Relaxed structures: WSi

The outermost plane of Si on both faces of a (101) film of WSi was replaced by C, Al or Ge. The film has 16 atoms in its cell. They relaxed, at the in-plane lattice that an earlier step gave it.

A (101) film of WSi, about 11 Å thick, relaxed in PBEsol:
16
Lattice="6.4141 0 0 0 3.1562 0 0 0 23.3014" pbc="T T F"
Si 1.881 1.578 6.62
W 6.363 0 7.332
W 4.231 1.578 7.811
Si 2.342 0 8.522
Si 0.322 1.578 9.249
W 4.799 0 9.988
W 2.584 1.578 10.568
Si 0.704 0 11.309
Si 5.141 1.578 11.992
W 3.261 0 12.733
W 1.046 1.578 13.314
Si 5.524 0 14.052
Si 3.503 1.578 14.78
W 1.614 0 15.491
W 5.896 1.578 15.969
Si 3.965 0 16.681

A (101) film of WSi, about 11 Å thick, with C for the outermost Si, relaxed in PBEsol:
16
Lattice="6.4141 0 0 0 3.1562 0 0 0 23.0616" pbc="T T F"
C 1.479 1.578 7.102
W 6.404 0 7.275
W 4.109 1.578 7.714
Si 2.284 0 8.287
Si 0.308 1.578 9.225
W 4.803 0 9.848
W 2.587 1.578 10.444
Si 0.738 0 11.208
Si 5.107 1.578 11.853
W 3.259 0 12.618
W 1.042 1.578 13.213
Si 5.537 0 13.836
Si 3.561 1.578 14.774
W 1.736 0 15.348
W 5.856 1.578 15.786
C 4.366 0 15.959

A (101) film of WSi, about 11 Å thick, with Al for the outermost Si, relaxed in PBEsol:
16
Lattice="6.4141 0 0 0 3.1562 0 0 0 23.0616" pbc="T T F"
Al 1.887 1.578 6.344
W 6.253 0 7.214
W 4.241 1.578 7.729
Si 2.305 0 8.385
Si 0.321 1.578 9.109
W 4.795 0 9.887
W 2.582 1.578 10.442
Si 0.698 0 11.176
Si 5.147 1.578 11.885
W 3.264 0 12.619
W 1.051 1.578 13.174
Si 5.524 0 13.952
Si 3.54 1.578 14.677
W 1.604 0 15.333
W 6.006 1.578 15.848
Al 3.958 0 16.717

A (101) film of WSi, about 11 Å thick, with Ge for the outermost Si, relaxed in PBEsol:
16
Lattice="6.4141 0 0 0 3.1562 0 0 0 23.0616" pbc="T T F"
Ge 1.926 1.578 6.347
W 6.347 0 7.213
W 4.263 1.578 7.694
Si 2.344 0 8.4
Si 0.325 1.578 9.125
W 4.802 0 9.872
W 2.585 1.578 10.445
Si 0.703 0 11.187
Si 5.142 1.578 11.874
W 3.26 0 12.616
W 1.043 1.578 13.189
Si 5.52 0 13.936
Si 3.502 1.578 14.661
W 1.582 0 15.368
W 5.912 1.578 15.849
Ge 3.919 0 16.714
